Relaxed structures from a DFT study of interstitial H near the interface of amorphous Al2O3 on amorphous InGa3Zn2O8

They can include metastable forms and reference structures, such as a clean host or a free molecule. Learned potentials proposed many of the starting structures, and made any amorphous part.

A periodic cell (Al104Ga60HIn20O316Zn40, charge -1), relaxed in HSE06:
541
Lattice="11 11 0 -11 11 0 0 0 25.3497" pbc="T T T"
Ga -2.632 3.932 0.228
O -3.105 9.364 0.205
O 7.865 9.37 0.22
Ga -2.626 14.934 0.21
O 0.285 9.888 0.274
O 0.293 20.925 0.3
In 2.543 3.885 0.373
In 2.55 14.947 0.416
Zn -7.385 11.625 0.635
O 5.597 7.183 0.677
Zn -3.426 11.306 0.688
Zn 7.537 11.318 0.698
Zn 3.58 11.708 0.677
O -5.3 7.212 0.757
Ga -1.405 9.071 0.927
Ga -5.456 16.233 0.936
Ga -1.404 20.099 0.932
Ga 3.449 7.321 0.978
Ga 5.549 16.294 0.951
Ga 3.351 18.403 1.017
O -2.046 5.486 1.149
O 3.686 5.452 1.109
O -2.065 16.488 1.141
O 3.696 16.526 1.107
In -0.014 6.175 1.243
O 1.519 7.704 1.176
O -5.205 14.178 1.187
O 5.768 14.209 1.197
In -0.039 17.191 1.208
O 1.472 18.66 1.155
O -7.671 9.932 1.532
O -2.019 2.856 1.605
O -8 13.289 1.612
O -2.013 13.853 1.586
Zn -0.068 2.873 1.674
O 0.346 11.983 1.735
O 2.949 13.333 1.674
Zn -0.056 13.878 1.653
O 0.314 0.972 1.767
O 3.282 10.143 1.75
Zn 1.447 9.681 1.885
Zn -9.548 10.179 1.973
O -2.015 10.527 2.144
O 8.957 10.57 2.118
O -4.706 11.344 2.154
O 6.263 11.386 2.178
O -1.117 7.786 2.329
O 0.726 15.497 2.347
O -1.139 18.809 2.324
O 0.746 4.474 2.357
Ga -4.956 13.078 2.597
Ga 6.033 13.127 2.614
O 3.929 7.821 2.743
O -5.021 5.517 2.807
Zn -2.697 6.412 2.769
O -7.074 7.798 2.787
O -5.028 16.507 2.771
Zn -2.673 17.453 2.773
O 7.218 8.017 3.051
Ga -0.702 11.37 3.13
O -3.739 7.999 3.176
Ga 10.2 11.393 3.214
Zn -2.351 14.69 3.243
Zn -2.284 3.663 3.301
Ga -5.379 7.287 3.34
Ga 5.605 7.279 3.315
Ga -7.168 9.787 3.312
In 7.264 10.02 3.433
Ga -8.162 13.008 3.402
Ga 3.845 9.905 3.462
In -3.73 10.017 3.471
Ga 2.807 13.041 3.46
O 0.384 9.826 3.592
O -8.336 11.238 3.649
O 0.31 20.888 3.644
O 0.961 6.726 3.907
O -3.718 13.426 3.924
O -6.345 13.489 3.861
O 7.253 13.486 3.946
O 4.634 13.56 3.862
Zn -6.237 15.553 3.883
Zn 4.751 15.589 3.914
O 0.939 17.764 3.938
Ga -0.283 8.07 3.965
Ga -0.299 19.122 3.956
Ga 1.294 4.812 4.088
O 2.848 11.379 4.141
Ga 1.245 15.859 4.077
O -1.026 1.919 4.291
O -2.308 5.247 4.312
Zn 2.814 7.157 4.301
O -5.638 9.812 4.33
O -0.976 12.809 4.287
O -2.323 16.239 4.281
O 5.419 9.79 4.377
Zn 2.779 18.176 4.35
O 1.832 2.958 4.559
O 1.745 13.987 4.576
O 3.127 5.232 4.663
O 3.09 16.239 4.677
O 8.615 10.738 4.87
O 2.983 8.937 5.022
O -8.076 8.98 5.007
O -2.387 10.661 4.951
O 5.157 7.236 5.143
Zn 1.601 10.331 5.123
O -5.885 7.277 5.171
Zn -9.394 10.451 5.178
Ga -2.672 12.516 5.199
Ga 8.266 12.56 5.225
O -1.149 18.928 5.55
O -0.942 8.021 5.647
Ga -5.481 13.463 5.56
Ga 5.46 13.474 5.569
O -5.084 15.274 5.574
O 5.88 15.286 5.637
O 0.547 4.677 5.827
Zn -0.291 13.926 5.846
O 0.512 15.725 5.823
Zn -0.328 2.916 5.93
Ga -6.432 8.923 5.941
Ga 4.666 8.881 5.96
H -8.582 11.666 6.059
O -4.318 12.172 6.13
O 6.626 12.185 6.133
In -3.209 5 6.205
In -3.2 16.009 6.184
Zn 4.779 5.854 6.382
Zn 4.787 16.9 6.42
O -2.276 2.889 6.52
In 2.442 3.804 6.544
O -2.233 13.874 6.473
In 2.422 14.897 6.52
Zn -0.302 17.364 6.544
Zn -0.236 6.322 6.592
In 9.121 9.589 6.626
O 0.228 21.178 6.617
In -1.859 9.573 6.703
O 0.594 10.297 6.716
O 4.021 13.476 6.738
O -6.866 13.498 6.784
O -6.377 10.462 7.001
O 4.595 10.464 6.997
O 7.085 9.156 7.169
O -3.855 9.175 7.277
Ga -4.618 10.827 7.401
Ga 6.385 10.837 7.435
O 0.934 2.459 7.483
O -1.822 5.744 7.462
O 1.311 7.07 7.519
Zn -9.296 11.57 7.498
O 0.951 13.496 7.453
O -1.833 16.719 7.471
O -4.713 17.011 7.632
O 1.189 18.122 7.569
O 3.611 5.093 7.724
O -4.716 6.039 7.664
O 3.579 16.149 7.729
O -6.832 8.101 7.812
O 4.229 8.06 7.761
Ga 0.868 8.767 7.817
Zn 1.488 11.628 7.771
Ga 0.716 19.824 7.791
O -2.121 11.281 8.074
O 8.665 11.259 8.063
Ga 4.422 12.941 8.441
O -0.877 8.897 8.513
Ga -6.484 12.947 8.487
In -2.933 13.246 8.452
In 8.008 13.248 8.51
Ga 3.886 9.797 8.636
O -0.997 19.982 8.618
Zn 2.894 6.711 8.695
In 6.185 7.83 8.739
O -9.013 9.761 8.669
Ga -7.127 9.857 8.671
O -4.81 12.177 8.717
O 6.092 12.206 8.725
Zn 2.82 17.764 8.666
In -4.846 7.847 8.789
O 2.072 9.515 8.935
O 3.138 11.748 8.879
Ga -5.562 15.852 8.934
O -7.741 11.771 8.984
Ga 5.432 15.865 8.957
O -3.897 4.027 9.088
O -3.886 14.999 9.059
Ga 0.341 2.697 9.232
Zn -2.217 5.138 9.233
Ga 0.364 13.756 9.224
Zn -2.252 16.156 9.24
O -1.375 3.236 9.531
O -1.358 14.225 9.534
O 5.504 9.713 9.608
O 4.457 14.333 9.636
O -5.516 9.707 9.658
Ga 9.54 10.865 9.723
O 0.271 11.882 9.699
O -6.494 14.334 9.681
O 0.136 0.888 9.794
O 1.591 3.932 9.845
Ga -1.385 10.932 9.776
O 1.596 14.976 9.85
Ga -1.514 7.924 9.936
O -6.143 6.322 9.982
O 4.839 6.316 9.953
O -3.229 7.321 9.984
O -3.264 18.276 9.987
Ga -1.562 18.927 10.009
Zn -9.156 11.1 10.267
O -0.933 6.25 10.364
Zn 1.948 11.059 10.37
O -0.977 17.246 10.401
Zn -4.668 11.239 10.573
Zn 6.291 11.255 10.573
O -2.753 11.986 10.582
O 8.2 11.99 10.565
O 2.064 17.962 10.618
O 2.123 6.915 10.656
Ga 3.074 3.349 10.825
Ga 3.071 14.375 10.834
O -1.202 9.481 11.01
O -1.293 20.48 11.077
In 0.737 5.404 11.161
O -8.116 9.814 11.237
In 0.72 16.436 11.167
O 2.975 9.813 11.378
O -8.566 12.766 11.543
O 2.446 12.78 11.543
In -1.858 2.55 11.663
Zn -3.159 6.298 11.747
In -1.864 13.579 11.671
Ga 4.414 6.367 11.755
Zn -3.19 17.283 11.771
Ga 4.445 17.384 11.775
Ga 2.201 8.284 11.921
Ga 2.171 19.304 11.909
O -0.034 3.528 11.993
O 3.547 4.667 12.048
O -0.035 14.552 11.994
O -5.668 12.005 12.065
O 5.323 12.024 12.086
O 3.555 15.689 12.05
O -2.778 4.441 12.159
O -2.805 15.43 12.17
O -4.915 6.902 12.437
O 6.054 6.894 12.428
Zn -7.354 11.165 12.416
Zn 3.691 11.153 12.563
Ga 1.087 1.538 12.84
Ga 1.098 12.563 12.841
O -0.697 1.098 12.888
Ga -1.138 9.093 12.858
O -0.683 12.109 12.857
Ga -1.172 20.09 12.901
O 3.495 7.463 12.999
O -2.488 7.832 12.974
O 0.635 8.316 13.012
O 3.497 18.5 12.971
O -2.512 18.806 13.013
O 0.622 19.326 13.022
O 0.62 5.631 13.284
O 0.621 16.649 13.289
Ga -4.814 12.833 13.424
Ga 6.195 12.861 13.428
O -9.001 11.057 13.513
O 1.99 11.092 13.55
Ga -4.238 8.237 13.557
Ga 6.73 8.225 13.557
O -2.967 13.094 13.634
O 8.033 13.108 13.631
Al 0.062 4.038 13.702
O -5.007 14.642 13.703
O 6.002 14.669 13.691
Al 0.063 15.057 13.707
Al -3.161 4.076 13.841
Zn 4.128 4.145 13.776
O -4.397 10.03 13.801
O 6.568 10.021 13.8
Zn 4.132 15.148 13.777
Al -3.178 15.061 13.856
O 1.301 2.848 14.085
O 1.308 13.872 14.082
Al 0.715 7.037 14.28
Al 0.713 18.053 14.29
O -1.267 10.022 14.44
O 9.718 10.016 14.482
O -1.441 4.018 14.616
Ga -1.538 11.944 14.597
Ga 9.458 11.942 14.616
O -1.447 15.023 14.612
O -3.476 5.595 14.806
Al -7.238 7.501 14.823
Al 3.753 7.49 14.84
O -3.491 16.583 14.814
O 4.227 5.701 15.038
O 4.234 16.714 15.022
O -5.198 7.611 15.106
O 5.791 7.605 15.114
O -7.59 9.296 15.1
O 3.396 9.298 15.101
Al -8.946 10.473 15.15
O -5.459 12.346 15.137
O 5.527 12.356 15.131
Al 2.043 10.482 15.176
O 2.106 6.773 15.27
O -0.646 7.278 15.338
Al -4.488 10.836 15.334
Al 6.493 10.838 15.329
O 2.117 17.784 15.261
O -0.645 18.274 15.354
O 3.325 3.426 15.511
O 3.328 14.438 15.51
Al -5.094 5.79 15.632
Al -5.104 16.786 15.648
Al -2.206 6.491 15.75
Al -2.212 17.49 15.741
O -0.43 1.902 15.92
Al 1.483 2.513 15.856
Al 2.582 5.119 15.897
Al -1.012 8.994 15.943
O -2.897 11.37 15.926
O 8.078 11.385 15.922
O -0.427 12.91 15.9
Al 1.481 13.524 15.856
Al 2.583 16.131 15.892
O 0.71 9.661 16.05
O -8.673 11.961 16.044
Al -1.007 19.986 15.982
O 0.73 20.646 16.038
O 0.89 4.278 16.125
O -2.692 8.217 16.102
O 2.329 11.975 16.056
O 0.889 15.288 16.119
O -2.697 19.208 16.109
Al -6.168 13.695 16.171
Al 4.826 13.701 16.178
Al -1.115 3.57 16.409
Al -1.118 14.572 16.406
O -5.213 9.797 16.53
O 5.777 9.798 16.531
O -5.138 15.122 16.499
O 5.865 15.127 16.49
Al -6.879 9.358 16.739
Al 4.111 9.357 16.743
Al -4.363 8.21 16.751
Al 6.634 8.211 16.752
O -1.945 5.181 16.944
O -1.949 16.183 16.941
O -2.832 2.876 16.969
O -6.886 7.649 17.016
O 4.1 7.646 17.01
O -2.832 13.872 16.961
O -4.242 6.371 17.181
O -4.254 17.372 17.189
Al -3.612 4.422 17.37
Al -3.611 15.418 17.37
Al -2.938 12.213 17.488
Al 8.053 12.216 17.49
O 2.713 5.311 17.636
O -8.035 10.204 17.637
O 2.95 10.205 17.632
O 2.714 16.32 17.63
O -6.597 12.941 17.665
O 4.398 12.95 17.673
O 1.64 2.529 17.81
Al 1.203 9.624 17.783
O 1.636 13.54 17.813
Al 1.22 20.625 17.767
Al -8.222 12.028 17.921
Al 2.77 12.031 17.927
O -0.718 9.116 18.115
O -0.726 20.117 18.086
O -0.597 3.465 18.228
Al 1.256 4.346 18.237
Al 2.95 6.982 18.162
O 1.491 7.961 18.239
O -0.601 14.47 18.224
Al 1.262 15.354 18.24
Al 2.958 17.989 18.163
O 1.494 18.966 18.241
O -4.364 11.611 18.337
O 6.627 11.617 18.34
Al 0.025 1.804 18.549
O -4.068 8.529 18.477
O 6.931 8.535 18.477
O -1.536 11.824 18.491
O 9.46 11.818 18.483
O 0.207 5.743 18.574
O -10.016 11.195 18.596
O 0.983 11.206 18.601
Al 0.025 12.813 18.56
O 0.21 16.747 18.573
Al -3.657 6.83 18.944
Al -3.655 17.834 18.943
Al -1.437 5.064 18.962
Al -0.156 7.438 18.96
Al -1.436 16.07 18.958
Al -0.151 18.44 18.96
O -3.401 4.786 19.091
O -1.913 6.868 19.096
O -3.396 15.788 19.089
O -1.91 17.875 19.091
Al -5.762 12.547 19.21
Al 5.23 12.55 19.218
Al -1.433 10.257 19.345
Al 9.562 10.252 19.336
Al -4.525 10.055 19.403
Al 6.47 10.06 19.403
O -6.188 9.357 19.645
O 4.808 9.36 19.638
O -7.497 11.929 19.667
O 3.497 11.927 19.671
O 3.558 6.814 19.788
O 3.558 17.816 19.789
O 1.947 4.261 20.039
O 1.958 15.265 20.037
O -4.949 6.441 20.098
O 6.056 6.443 20.099
O -4.932 13.907 20.121
O 6.05 13.914 20.136
O -2.929 10.085 20.218
O 8.067 10.093 20.217
O 0.565 1.884 20.263
O 0.566 12.892 20.271
Al -9.921 11.141 20.482
Al 1.082 11.149 20.487
Al -4.763 15.699 20.521
Al 6.229 15.702 20.53
Al -6.002 7.837 20.638
Al 4.999 7.838 20.633
O -8.8 9.74 20.604
O 2.192 9.738 20.589
O -5.18 11.462 20.625
O 5.815 11.466 20.629
O -1.123 4.705 20.684
O 0.287 7.488 20.677
Al -7.129 10.467 20.676
Al 3.866 10.46 20.68
O -1.124 15.718 20.68
O 0.287 18.501 20.678
Al 3.025 5.484 20.792
O -0.463 10.322 20.779
Al 3.02 16.495 20.799
O -0.463 21.31 20.769
Al 1.399 3.047 21.219
Al 1.401 14.058 21.22
O 4.454 4.585 21.359
O 4.449 15.606 21.386
Al 0.151 5.817 21.531
Al 1.826 8.143 21.53
Al -4.321 12.819 21.47
Al 6.658 12.823 21.486
Al 0.138 16.835 21.538
O -4.647 8.609 21.576
O 6.345 8.619 21.575
Al 1.824 19.149 21.554
O 1.908 6.247 21.919
O -7.307 8.205 21.895
O 3.687 8.227 21.881
Al -3.282 9.573 21.881
Al 7.702 9.592 21.882
O 1.896 17.251 21.924
O -3.729 4.885 22.033
O -2.649 13.348 21.966
O 8.334 13.356 21.972
O -3.726 15.878 22.028
Al -2.045 4.221 22.145
Al -2.037 15.226 22.143
O -8.227 13.444 22.23
O 2.766 13.456 22.243
O -9.907 11.39 22.277
O 1.106 11.385 22.281
O 0.518 3.98 22.395
O 0.504 14.989 22.385
O -6.995 10.936 22.477
O 4.004 10.945 22.479
Al -0.276 10.168 22.592
Al -6.774 14.376 22.63
Al -0.283 21.166 22.587
O -1.801 9.049 22.709
Al 4.212 14.394 22.654
O -1.818 20.068 22.709
O -1.106 6.028 22.773
O -3.788 11.099 22.835
O 7.193 11.115 22.846
O -5.28 13.451 22.825
O 5.704 13.465 22.843
O -1.13 17.051 22.766
O 0.907 8.813 23.035
Al -8.434 11.825 23.03
Al 2.57 11.833 23.041
O 0.9 19.827 23.055
Al -4.339 5.774 23.447
O 5.087 6.405 23.384
Al -2.464 12.357 23.45
Al -4.346 16.777 23.432
O -5.904 6.409 23.455
Al -1.652 7.471 23.541
Al -6.706 7.922 23.5
Al 4.299 7.923 23.477
Al -5.521 10.807 23.497
Al 5.461 10.824 23.52
Al 8.519 12.374 23.461
Al -1.672 18.49 23.545
O -1.684 3.777 23.936
O -0.971 11.463 23.865
O 10.018 11.482 23.863
O -1.675 14.78 23.93
O -3.324 7.116 24.014
O -3.346 18.123 24.021
Al 0.08 3.973 24.062
O -5.514 9.15 24.126
O 5.468 9.158 24.13
Al 0.094 14.941 24.057
O -6.878 14.488 24.387
O 4.101 14.495 24.411
O -8.038 8.049 24.633
O 2.969 8.022 24.633
O -8.864 11.595 24.685
O 2.155 11.556 24.693
Al -5.225 13.591 24.749
O -4.299 4.596 24.834
Al 1.136 8.382 24.777
Al 5.758 13.612 24.771
O -4.303 15.59 24.817
Al 1.132 19.427 24.828
O -5.814 11.865 24.872
O 5.163 11.88 24.897
O -3.406 12.908 24.851
O 7.578 12.922 24.865
O 0.977 5.14 25.012
O -0.646 7.695 24.988
Al -4.321 8.198 25.046
O 0.964 16.121 25.003
O -0.677 18.741 24.987
O 0.519 2.596 25.08
Al 6.657 8.203 25.053
O 0.535 13.57 25.061
Al 0.411 0.764 25.188
Al 0.443 11.744 25.218
